Relaxed structures from a DFT study of these cases:
- a C vacancy with N in place of Si beside it near the interface of SiO2 on the polar faces of 4H-SiC
- a C vacancy near the interface of SiO2 on the polar faces of 4H-SiC

They can include metastable forms and reference structures, such as a clean host or a free molecule. Learned potentials proposed many of the starting structures, and made any amorphous part.

A periodic cell (C90H8NO63Si119, charge -4, net moment 1 μB), relaxed in r2SCAN:
281
Lattice="11.0972 0 0 -0.4268 11.089 0 -0.8096 0.6209 25.9901" pbc="T T T"
C 4.055 4.635 0.497
C 4.928 1.632 0.636
C 3.167 7.63 0.625
C 10.844 0.104 0.75
C 7.957 1.046 0.732
C 1.886 2.382 0.744
C 0.969 5.296 0.729
C 6.156 6.859 0.694
C 8.271 9.028 0.693
C 10.003 3.057 0.764
C 7.023 3.891 0.772
C 9.176 6.064 0.812
C 0.177 8.285 0.8
C 5.3 9.813 0.776
C 2.31 10.562 0.753
Si 3.623 2.897 1.237
Si 2.756 5.854 1.182
Si 5.728 5.128 1.307
Si 4.877 8.082 1.346
Si 1.887 8.819 1.349
Si 7.03 10.318 1.289
Si 1.444 0.668 1.383
Si 6.586 2.176 1.354
Si 0.596 3.564 1.386
Si 8.729 4.314 1.387
Si -0.231 6.582 1.443
Si 7.848 7.322 1.36
Si 9.976 9.499 1.382
Si 4.031 11.041 1.361
Si 9.64 1.365 1.496
C 2.748 5.841 3.117
C 1.464 0.657 3.25
C 6.585 2.145 3.225
C 3.609 2.894 3.154
C 0.604 3.606 3.248
C 5.723 5.11 3.193
C 7.87 7.31 3.233
C 4.87 8.069 3.218
C 1.9 8.798 3.227
C 7.027 10.3 3.191
C 4.032 11.031 3.23
C 9.59 1.383 3.322
C 8.727 4.347 3.254
C -0.231 6.567 3.286
C 9.993 9.517 3.256
Si 5.306 3.381 3.837
Si 2.32 4.127 3.811
Si 4.443 6.337 3.83
Si 6.583 8.565 3.842
Si 6.17 0.421 3.867
Si 3.176 1.167 3.853
Si 0.202 1.888 3.903
Si 8.289 2.618 3.897
Si 10.435 4.835 3.9
Si 7.434 5.583 3.866
Si 1.49 7.062 3.856
Si 9.576 7.798 3.896
Si 3.602 9.304 3.876
Si 0.616 10.019 3.884
Si 8.714 10.75 3.902
C 3.177 1.163 5.738
C 5.308 3.373 5.724
C 2.323 4.13 5.696
C 7.439 5.581 5.75
C 4.453 6.331 5.734
C 1.485 7.065 5.745
C 6.586 8.548 5.733
C 6.163 0.407 5.75
C 0.2 1.884 5.773
C 8.292 2.619 5.765
C 10.425 4.834 5.775
C 9.578 7.795 5.772
C 3.602 9.296 5.763
C 0.615 10.015 5.769
C 8.719 10.741 5.776
Si 3.592 2.899 6.349
Si 1.479 0.657 6.405
Si 9.58 1.386 6.394
Si 6.58 2.129 6.394
Si 0.634 3.614 6.383
Si 8.709 4.338 6.407
Si 5.731 5.09 6.385
Si 2.756 5.833 6.387
Si -0.224 6.562 6.386
Si 7.858 7.313 6.38
Si 4.881 8.059 6.391
Si 1.902 8.789 6.405
Si 10.004 9.522 6.414
Si 7.006 10.265 6.408
Si 4.029 11.03 6.408
C 9.585 1.383 8.242
C 3.569 2.923 8.18
C 0.642 3.615 8.248
C 7.859 7.316 8.246
C 1.482 0.651 8.275
C 6.581 2.107 8.252
C 8.708 4.328 8.291
C 5.739 5.089 8.264
C 2.755 5.838 8.273
C -0.219 6.561 8.255
C 4.882 8.066 8.28
C 1.904 8.786 8.289
C 10.007 9.522 8.29
C 7.001 10.263 8.275
C 4.02 11.041 8.295
Si 9.15 6.085 8.848
Si 4.838 1.744 8.919
Si 1.925 2.383 8.93
Si 10.047 3.081 8.869
Si 6.959 3.785 8.931
Si 4.032 4.595 8.922
Si 1.059 5.321 8.918
Si 6.158 6.82 8.914
Si 3.188 7.551 8.933
Si 0.194 8.283 8.916
Si 8.286 9.039 8.924
Si 5.297 9.813 8.947
Si 2.335 10.521 8.937
Si -0.659 11.26 8.929
Si 7.885 0.894 8.969
C 8.031 0.785 10.744
C 10.103 3.056 10.723
C 9.148 6.053 10.688
C 2.005 2.339 10.786
C 6.912 3.762 10.84
C 4.096 4.524 10.795
C 1.076 5.3 10.823
C 6.164 6.848 10.804
C 3.205 7.516 10.837
C 0.195 8.249 10.803
C 8.302 8.991 10.808
C 5.292 9.844 10.846
C 2.338 10.479 10.82
C -0.603 11.239 10.814
Si 8.726 4.261 11.12
Si 4.338 2.463 11.193
Si 1.526 0.672 11.41
Si 9.583 1.372 11.407
Si 0.714 3.543 11.443
Si 5.752 5.097 11.431
Si -0.25 6.504 11.402
Si 7.888 7.27 11.396
Si 1.91 8.762 11.428
Si 10.019 9.524 11.389
Si 7.044 10.316 11.404
Si 2.812 5.733 11.456
Si 4.897 8.094 11.467
Si 3.968 11.09 11.574
N 6.152 2.701 11.706
C 8.764 4.348 12.834
C 6.551 2.307 13.195
C 1.506 0.67 13.297
C 5.814 5.124 13.32
C -0.271 6.511 13.313
C 7.91 7.27 13.301
C 1.886 8.78 13.31
C 10.022 9.546 13.268
C 7.027 10.292 13.316
C 9.589 1.444 13.421
C 0.598 3.6 13.417
C 2.8 5.831 13.372
C 4.919 8.069 13.424
C 4.016 10.96 13.489
Si 6.18 0.506 13.823
C 3.612 2.921 13.762
Si 8.333 2.864 13.802
Si 7.642 5.435 13.808
Si 9.609 7.802 13.843
Si 10.224 4.757 13.855
Si 4.55 6.316 13.936
Si 1.443 7.045 13.892
Si 0.623 10.036 13.884
Si 8.731 10.785 13.903
Si 3.192 1.175 14.04
Si 0.234 1.859 13.982
Si 5.326 3.457 14.023
Si 6.666 8.547 13.952
Si 3.563 9.224 14.049
Si 2.29 4.147 14.074
C 8.718 4.377 15.141
H 1.289 7.13 15.342
O 6.178 0.708 15.465
O 9.548 7.94 15.489
O 4.738 6.21 15.594
O 6.998 8.581 15.608
O 0.616 10.164 15.553
O 8.746 10.534 15.556
O 2.958 0.889 15.676
O 0.421 1.636 15.673
O 5.681 3.719 15.667
O 1.894 4.545 15.69
O 3.309 8.927 15.681
Si 8.506 9.024 16.104
Si 1.496 0.496 16.223
H 8.681 4.4 16.229
Si 5.19 4.97 16.538
Si 6.224 0.859 17.045
H 10.408 1.774 17.064
Si 2.38 5.144 17.095
Si 3.062 8.245 17.122
O 2.425 6.759 17.182
O 7.459 1.845 17.361
O 3.866 4.565 17.401
O 4.898 1.551 17.706
O 6.224 5.408 17.718
O 8.793 9.001 17.686
O 6.011 10.469 17.721
O 4.524 8.195 17.813
O 1.155 11.492 17.847
O 10.045 1.633 17.957
O 2.09 9.109 18.106
Si 8.623 2.204 18.398
O 1.494 4.608 18.357
O 8.694 3.824 18.585
Si 5.573 9.147 18.555
O 8.936 6.536 18.737
Si 8.391 8.057 18.919
Si 1.473 10.34 18.947
O 6.783 8.167 19
Si 4.556 2.282 19.109
O 2.982 2.621 19.288
Si 5.848 5.121 19.29
O 5.462 3.56 19.438
Si 8.673 5.137 19.524
Si 1.876 3.728 19.66
O 0.079 10.023 19.702
O 8.198 1.463 19.783
H 4.799 5.994 19.811
O 4.899 9.658 19.923
O 0.513 3.037 20.215
O 7.199 5.306 20.178
O 2.516 10.712 20.163
O 4.976 1.229 20.259
O 9.018 8.653 20.277
Si 4.075 10.831 20.635
O 9.782 4.923 20.681
Si 10.085 9.719 20.845
O 2.435 4.663 20.897
Si 8.677 1.199 21.294
Si -0.528 3.65 21.309
O 9.274 11.028 21.349
O 9.511 2.522 21.737
O 1.048 6.718 21.757
O -0.258 9.029 22.1
O 7.348 0.967 22.208
Si 1.655 5.271 22.19
O 4.53 10.711 22.186
O 0.408 4.248 22.51
Si 0.187 7.643 22.777
Si 5.62 11.548 23.067
O 9.958 6.797 23.203
O 2.535 5.535 23.513
O 5.206 1.587 23.821
O 1.144 7.922 24.049
O 8.849 4.455 24.071
O 4.085 3.704 24.202
O 2.613 1.58 24.349
O 9.751 2.025 24.307
O 5.073 5.996 24.297
O 3.931 8.188 24.264
O 6.663 8.254 24.265
O 2.376 10.119 24.319
O 8.695 10.38 24.311
O 6.155 10.654 24.28
O -0.007 11.239 24.323
Si 9.586 5.873 24.479
Si 3.676 5.18 24.626
Si 4.06 2.211 24.759
Si 5.314 7.515 24.831
Si 2.44 8.57 24.784
Si 7.307 9.675 24.841
Si 1.491 11.32 24.913
Si 9.625 11.622 24.894
Si 8.787 3.124 25.044
O 7.43 2.154 25.304
O -0.093 5.679 25.276
O 8.534 6.757 25.344
H 0.995 3.017 25.639
H 6.249 4.498 25.668
H -0.653 8.859 25.696
H 4.46 10.444 25.674

A periodic cell (C90H8NO63Si119, charge -4, net moment 1 μB), relaxed in r2SCAN:
281
Lattice="11.0972 0 0 -0.4268 11.089 0 -0.8096 0.6209 25.9901" pbc="T T T"
C 4.078 4.651 0.487
C 4.953 1.65 0.633
C 3.19 7.647 0.616
C 10.871 0.123 0.743
C 7.983 1.063 0.725
C 1.916 2.398 0.734
C 0.996 5.314 0.717
C 6.18 6.877 0.685
C 8.296 9.046 0.686
C 10.03 3.075 0.754
C 7.049 3.909 0.762
C 9.202 6.084 0.802
C 0.205 8.308 0.786
C 5.324 9.83 0.776
C 2.337 10.581 0.75
Si 3.651 2.914 1.235
Si 2.783 5.871 1.176
Si 6.613 2.195 1.347
Si 5.752 5.145 1.298
Si 4.902 8.098 1.342
Si 1.915 8.838 1.343
Si 7.054 10.337 1.284
Si 1.472 0.687 1.378
Si 0.628 3.581 1.371
Si 8.756 4.334 1.376
Si -0.202 6.605 1.425
Si 7.873 7.341 1.35
Si 10.003 9.518 1.373
Si 4.057 11.06 1.362
Si 9.667 1.383 1.487
C 2.783 5.859 3.112
C 1.496 0.676 3.245
C 6.615 2.166 3.218
C 3.644 2.912 3.152
C 0.644 3.622 3.23
C 8.762 4.369 3.239
C 5.754 5.128 3.185
C 7.899 7.332 3.223
C 4.899 8.086 3.215
C 1.933 8.819 3.22
C 10.023 9.537 3.247
C 7.054 10.322 3.188
C 4.063 11.052 3.231
C 9.622 1.401 3.311
C -0.194 6.593 3.266
Si 5.34 3.402 3.84
Si 2.358 4.144 3.806
Si 4.479 6.353 3.834
Si 1.527 7.082 3.846
Si 6.611 8.586 3.835
Si 6.2 0.446 3.87
Si 3.208 1.187 3.856
Si 0.234 1.908 3.891
Si 8.322 2.638 3.881
Si 10.482 4.858 3.868
Si 7.464 5.605 3.852
Si 9.607 7.816 3.882
Si 3.634 9.324 3.876
Si 0.647 10.038 3.877
Si 8.743 10.769 3.891
C 3.21 1.184 5.742
C 8.333 2.644 5.743
C 5.348 3.396 5.731
C 2.37 4.144 5.693
C 10.491 4.862 5.725
C 7.476 5.604 5.731
C 4.498 6.345 5.744
C 1.53 7.085 5.734
C 6.613 8.572 5.728
C 6.197 0.44 5.76
C 0.234 1.904 5.763
C 9.611 7.814 5.758
C 3.638 9.32 5.764
C 0.646 10.034 5.763
C 8.748 10.76 5.765
Si 8.779 4.373 6.339
Si 1.511 0.677 6.399
Si 9.612 1.407 6.37
Si 6.624 2.172 6.407
Si 3.638 2.914 6.366
Si 0.679 3.636 6.363
Si 5.785 5.102 6.41
Si 2.799 5.847 6.387
Si -0.18 6.583 6.361
Si 7.887 7.334 6.366
Si 4.911 8.078 6.394
Si 1.937 8.809 6.397
Si 10.033 9.539 6.399
Si 7.033 10.288 6.398
Si 4.063 11.057 6.423
C 9.615 1.397 8.227
C 3.624 2.929 8.201
C 0.693 3.627 8.23
C 8.832 4.384 8.165
C -0.172 6.59 8.229
C 7.879 7.34 8.232
C 1.506 0.669 8.274
C 6.641 2.174 8.276
C 5.81 5.092 8.308
C 2.801 5.847 8.274
C 4.908 8.084 8.286
C 1.931 8.807 8.28
C 10.027 9.539 8.277
C 7.025 10.285 8.278
C 4.052 11.07 8.309
Si 10.094 3.114 8.832
Si 9.196 6.119 8.798
Si 7.905 0.928 8.891
Si 1.968 2.401 8.921
Si 4.082 4.595 8.945
Si 1.093 5.337 8.902
Si 6.177 6.831 8.932
Si 3.207 7.564 8.932
Si 0.218 8.304 8.899
Si 8.301 9.052 8.903
Si 2.357 10.536 8.937
Si -0.638 11.274 8.904
Si 4.899 1.773 9.018
Si 7.179 3.861 8.983
Si 5.303 9.83 8.956
C 9.122 6.087 10.64
C 10.083 3.085 10.687
C 7.878 0.936 10.819
C 2.003 2.349 10.8
C 4.07 4.522 10.822
C 1.062 5.314 10.802
C 6.133 6.856 10.819
C 3.18 7.529 10.835
C 0.164 8.259 10.783
C 8.268 9.05 10.796
C 2.28 10.469 10.818
C -0.677 11.255 10.795
Si 8.549 4.277 10.905
C 5.25 9.861 10.861
N 6.812 1.933 10.955
Si 4.09 2.51 11.31
Si 1.483 0.672 11.404
Si 9.597 1.434 11.434
Si 0.679 3.56 11.411
Si -0.288 6.507 11.354
Si 7.849 7.281 11.369
Si 1.872 8.755 11.423
Si 9.991 9.528 11.384
Si 6.979 10.294 11.449
Si 5.78 5.006 11.458
Si 2.804 5.745 11.451
Si 4.868 8.082 11.477
Si 3.899 11.093 11.589
C 6.104 2.363 11.956
C 8.542 4.255 12.671
C 1.444 0.651 13.287
C -0.349 6.48 13.255
C 7.856 7.242 13.276
C 1.822 8.748 13.311
C 9.971 9.527 13.262
C 6.968 10.264 13.346
C 9.539 1.432 13.418
C 0.525 3.59 13.375
C 5.728 5.073 13.386
C 2.737 5.815 13.37
C 4.866 8.036 13.434
C 6.469 2.163 13.465
C 3.947 10.912 13.517
C 3.539 2.897 13.692
Si 10.103 4.718 13.69
Si 7.553 5.392 13.746
Si 8.253 2.832 13.803
Si 9.549 7.77 13.823
Si 1.363 7.007 13.873
Si 0.571 10.014 13.883
Si 8.683 10.759 13.912
Si 6.088 0.391 13.99
Si 3.129 1.145 14.024
Si 0.181 1.852 13.97
Si 4.484 6.283 13.954
Si 6.611 8.498 13.955
Si 5.245 3.416 14.109
Si 2.216 4.139 14.055
Si 3.498 9.178 14.062
C 8.7 4.367 15.015
H 1.19 7.079 15.324
O 9.502 7.91 15.473
O 6.054 0.376 15.628
O 4.645 6.202 15.63
O 6.949 8.532 15.606
O 0.575 10.163 15.551
O 8.7 10.495 15.562
O 2.899 0.918 15.668
O 0.366 1.632 15.661
O 5.549 3.685 15.744
O 1.873 4.501 15.689
O 3.244 8.877 15.694
H 8.754 4.421 16.1
Si 8.453 8.979 16.104
Si 1.448 0.497 16.22
Si 5.102 4.975 16.587
H 10.359 1.757 17.037
Si 2.304 5.12 17.107
Si 3.01 8.209 17.141
Si 6.173 0.736 17.161
O 2.326 6.738 17.198
O 7.397 1.771 17.352
O 3.792 4.583 17.471
O 8.699 8.941 17.691
O 4.839 1.464 17.756
O 6.16 5.39 17.752
O 4.477 8.152 17.834
O 1.121 11.484 17.843
O 9.992 1.602 17.926
O 6.007 10.413 17.941
O 2.061 9.101 18.122
Si 8.571 2.171 18.373
O 1.414 4.549 18.353
O 8.641 3.794 18.531
O 8.885 6.491 18.737
Si 5.504 9.057 18.666
Si 8.332 8.005 18.942
Si 1.43 10.332 18.948
Si 4.512 2.219 19.147
O 6.724 8.082 19.093
O 2.945 2.58 19.307
Si 5.809 5.062 19.323
O 5.432 3.495 19.444
Si 8.637 5.083 19.507
Si 1.833 3.687 19.661
O 0.021 10.009 19.669
O 8.168 1.459 19.776
H 4.769 5.921 19.882
O 4.768 9.529 20.019
O 0.489 2.979 20.236
O 7.175 5.228 20.192
O 2.448 10.702 20.19
O 4.939 1.16 20.289
O 8.993 8.611 20.28
O 9.761 4.869 20.647
Si 4.005 10.773 20.685
Si 10.053 9.695 20.831
O 2.4 4.64 20.881
Si 8.646 1.177 21.284
Si -0.553 3.615 21.315
O 9.233 10.999 21.331
O 9.481 2.492 21.747
O 1.05 6.711 21.746
O -0.256 9.028 22.077
O 7.314 0.937 22.187
Si 1.64 5.256 22.181
O 4.483 10.688 22.233
O 0.382 4.244 22.502
Si 0.201 7.65 22.764
Si 5.601 11.534 23.071
O 9.973 6.808 23.193
O 2.534 5.515 23.498
O 5.216 1.594 23.822
O 1.17 7.939 24.027
O 8.866 4.471 24.063
O 4.117 3.719 24.199
O 2.628 1.602 24.347
O 9.781 2.046 24.304
O 5.079 6.016 24.279
O 3.951 8.21 24.255
O 6.685 8.268 24.257
O 2.392 10.138 24.314
O 8.707 10.406 24.302
O 6.161 10.66 24.288
O 0.013 11.251 24.318
Si 9.606 5.887 24.471
Si 3.688 5.192 24.612
Si 4.077 2.228 24.76
Si 5.333 7.532 24.821
Si 2.46 8.588 24.774
Si 7.326 9.691 24.836
Si 1.511 11.339 24.91
Si 9.647 11.641 24.888
Si 8.811 3.141 25.037
O 7.455 2.169 25.296
O -0.068 5.698 25.262
O 8.557 6.776 25.334
H 1.033 3.028 25.63
H 6.271 4.513 25.658
H -0.621 8.889 25.682
H 4.479 10.462 25.675

A periodic cell (C90H8NO63Si119, charge -4, net moment 1 μB), relaxed in r2SCAN:
281
Lattice="11.0972 0 0 -0.4268 11.089 0 -0.8096 0.6209 25.9901" pbc="T T T"
C 4.061 4.628 0.505
C 4.936 1.627 0.645
C 3.17 7.621 0.63
C 7.966 1.044 0.739
C 0.976 5.291 0.739
C 6.164 6.853 0.698
C 8.278 9.022 0.699
C 10.852 0.101 0.759
C 1.894 2.378 0.757
C 10.013 3.055 0.776
C 7.031 3.887 0.78
C 9.184 6.061 0.817
C 0.182 8.281 0.803
C 5.305 9.807 0.781
C 2.315 10.558 0.763
Si 3.631 2.892 1.247
Si 2.763 5.845 1.194
Si 5.733 5.123 1.313
Si 4.883 8.074 1.345
Si 7.036 10.315 1.287
Si 1.452 0.665 1.394
Si 6.594 2.172 1.361
Si 0.607 3.561 1.401
Si 8.737 4.312 1.394
Si -0.224 6.578 1.449
Si 7.855 7.317 1.362
Si 1.892 8.812 1.351
Si 9.983 9.494 1.387
Si 4.037 11.037 1.369
Si 9.649 1.363 1.503
C 2.753 5.829 3.134
C 6.592 2.143 3.234
C 3.617 2.888 3.169
C 5.729 5.102 3.203
C 7.877 7.306 3.237
C 4.878 8.06 3.216
C 1.903 8.79 3.229
C 7.035 10.296 3.191
C 4.036 11.027 3.237
C 1.471 0.655 3.264
C 9.597 1.381 3.33
C 0.618 3.603 3.268
C 8.737 4.346 3.262
C -0.224 6.564 3.293
C 10.001 9.514 3.262
Si 2.335 4.114 3.844
Si 4.448 6.33 3.832
Si 6.589 8.56 3.84
Si 6.177 0.417 3.864
Si 3.183 1.164 3.87
Si 0.207 1.886 3.915
Si 8.297 2.619 3.9
Si 5.309 3.374 3.853
Si 10.448 4.834 3.908
Si 7.439 5.58 3.87
Si 1.497 7.054 3.866
Si 9.583 7.795 3.9
Si 3.606 9.292 3.867
Si 0.624 10.017 3.892
Si 8.721 10.749 3.903
C 6.17 0.401 5.744
C 5.311 3.364 5.749
C 4.455 6.322 5.733
C 6.59 8.545 5.733
C 3.606 9.275 5.742
C 3.183 1.155 5.761
C 0.2 1.886 5.79
C 8.299 2.623 5.768
C 2.346 4.104 5.75
C 10.439 4.837 5.783
C 7.44 5.582 5.755
C 1.493 7.056 5.756
C 9.584 7.797 5.777
C 0.622 10.016 5.778
C 8.725 10.744 5.777
Si 1.481 0.661 6.422
Si 9.58 1.388 6.399
Si 6.586 2.123 6.39
Si 3.621 2.865 6.429
Si 0.639 3.613 6.406
Si 8.722 4.347 6.402
Si 5.728 5.09 6.388
Si 2.765 5.823 6.408
Si -0.217 6.567 6.395
Si 7.863 7.314 6.382
Si 4.883 8.048 6.383
Si 1.911 8.785 6.406
Si 10.01 9.525 6.415
Si 7.012 10.262 6.398
Si 4.034 10.998 6.386
C 6.593 2.11 8.246
C 7.86 7.324 8.25
C 4.027 10.965 8.232
C 1.474 0.671 8.295
C 9.575 1.391 8.263
C 3.63 2.851 8.321
C 0.641 3.62 8.277
C 8.72 4.351 8.275
C 5.73 5.09 8.265
C 2.767 5.822 8.298
C -0.215 6.58 8.264
C 4.887 8.043 8.265
C 1.908 8.789 8.284
C 10.009 9.538 8.289
C 7.009 10.264 8.268
Si 7.863 0.902 8.906
Si 10.03 3.106 8.889
Si 6.981 3.821 8.889
Si 1.055 5.34 8.936
Si 9.157 6.107 8.859
Si 6.159 6.819 8.916
Si 3.19 7.558 8.938
Si 0.201 8.311 8.92
Si 8.291 9.047 8.917
Si 5.299 9.773 8.941
Si 2.337 10.53 8.942
Si -0.669 11.276 8.935
Si 4.923 1.548 8.991
Si 1.919 2.395 8.972
Si 4.044 4.571 8.969
C 10.035 3.119 10.744
C 9.159 6.129 10.703
C 7.779 0.911 10.796
C 6.963 3.848 10.76
C 1.052 5.357 10.836
C 6.158 6.857 10.804
C 3.192 7.573 10.833
C 0.207 8.339 10.799
C 8.3 9.053 10.802
C 5.293 9.824 10.818
C 2.354 10.603 10.796
C -0.722 11.317 10.82
C 1.889 2.434 10.853
C 4.056 4.567 10.86
Si 8.728 4.36 11.185
C 6.43 1.478 11.26
Si 4.669 0.369 11.418
Si 1.469 0.702 11.418
Si 5.769 5.117 11.447
Si -0.24 6.6 11.41
Si 7.877 7.323 11.405
Si 1.94 8.877 11.42
Si 10.005 9.579 11.409
Si 6.992 10.268 11.444
Si 9.493 1.479 11.496
Si 0.612 3.631 11.489
Si 2.784 5.823 11.473
Si 4.889 8.116 11.475
Si 3.666 2.775 11.609
N 6.323 2.762 11.591
C 8.789 4.416 12.904
C 1.448 0.71 13.287
C 5.896 5.036 13.315
C -0.244 6.605 13.297
C 7.91 7.353 13.293
C 1.878 8.825 13.296
C 9.997 9.615 13.28
C 6.974 10.373 13.336
C 0.589 3.662 13.441
C 2.811 5.862 13.37
C 4.923 8.047 13.427
C 3.966 10.978 13.421
C 9.524 1.528 13.468
C 3.631 2.923 13.528
Si 7.681 5.53 13.832
Si 9.611 7.87 13.846
Si 5.748 3.111 13.888
Si 10.255 4.883 13.881
Si 4.601 6.24 13.928
Si 1.46 7.101 13.886
Si 0.611 10.079 13.883
Si 8.679 10.853 13.938
Si 6.014 0.586 13.965
Si 3.165 1.175 13.966
Si 0.191 1.915 13.996
Si 2.323 4.173 14.045
Si 6.643 8.604 13.964
Si 3.561 9.254 14.005
Si 8.312 3.074 14.105
C 8.892 4.674 15.223
H 1.305 7.162 15.34
O 9.551 7.998 15.489
O 0.654 10.216 15.547
O 2.935 1.045 15.622
O 5.599 3.5 15.588
O 4.789 6.082 15.574
O 6.986 8.601 15.614
O 8.72 10.569 15.583
O 5.651 11.447 15.621
O 0.389 1.666 15.681
O 1.996 4.501 15.674
O 3.324 8.937 15.65
Si 8.485 9.051 16.117
Si 1.513 0.558 16.209
H 8.907 4.8 16.302
Si 5.227 4.781 16.453
Si 6.209 0.757 17.14
H 10.373 1.701 17.055
Si 2.462 5.112 17.086
Si 3.101 8.241 17.089
O 2.51 6.729 17.151
O 7.413 1.816 17.358
O 3.92 4.477 17.398
O 6.291 5.207 17.625
O 8.754 8.981 17.701
O 4.864 1.447 17.769
O 4.561 8.215 17.786
O 1.208 11.498 17.829
O 10.003 1.534 17.941
O 6.096 10.454 17.951
O 2.103 9.086 18.074
O 1.555 4.592 18.344
Si 8.602 2.162 18.378
O 8.745 3.779 18.551
Si 5.588 9.087 18.645
O 8.954 6.495 18.714
Si 8.393 8.007 18.923
Si 1.489 10.319 18.916
O 6.785 8.077 19.061
Si 4.55 2.208 19.157
Si 5.865 5.023 19.198
O 2.984 2.577 19.339
O 5.471 3.478 19.464
Si 8.681 5.091 19.489
Si 1.892 3.712 19.66
H 4.818 5.936 19.653
O 0.082 10.011 19.657
O 8.176 1.462 19.785
O 4.854 9.528 20.013
O 7.196 5.245 20.113
O 0.511 3.038 20.194
O 2.512 10.664 20.162
O 4.976 1.154 20.308
O 9.05 8.601 20.27
O 9.761 4.892 20.678
Si 4.062 10.755 20.674
Si -0.997 9.696 20.811
O 2.44 4.648 20.904
Si 8.675 1.171 21.281
Si -0.532 3.627 21.298
O 9.267 10.994 21.314
O 9.528 2.481 21.737
O 1.054 6.701 21.759
O -0.231 9.025 22.076
O 7.353 0.93 22.21
Si 1.653 5.25 22.191
O 4.518 10.665 22.232
O 0.401 4.23 22.502
Si 0.197 7.641 22.767
Si 5.621 11.526 23.073
O 9.969 6.801 23.209
O 2.527 5.511 23.523
O 5.214 1.575 23.824
O 1.152 7.921 24.044
O 8.857 4.457 24.083
O 4.104 3.698 24.214
O 9.761 2.026 24.319
O 5.072 5.992 24.301
O 3.936 8.185 24.272
O 6.669 8.251 24.27
O 2.382 10.116 24.332
O 8.704 10.377 24.32
O 6.164 10.655 24.303
O 0 11.238 24.331
O 2.622 1.578 24.36
Si 9.597 5.875 24.483
Si 3.677 5.171 24.629
Si 4.072 2.204 24.764
Si 5.32 7.51 24.833
Si 2.444 8.564 24.787
Si 7.316 9.67 24.846
Si 1.498 11.318 24.921
Si 9.632 11.621 24.9
Si 8.797 3.126 25.053
O 7.438 2.157 25.315
O -0.085 5.675 25.286
O 8.545 6.759 25.35
H 1.002 3.014 25.653
H 6.256 4.494 25.677
H -0.651 8.853 25.699
H 4.462 10.442 25.68
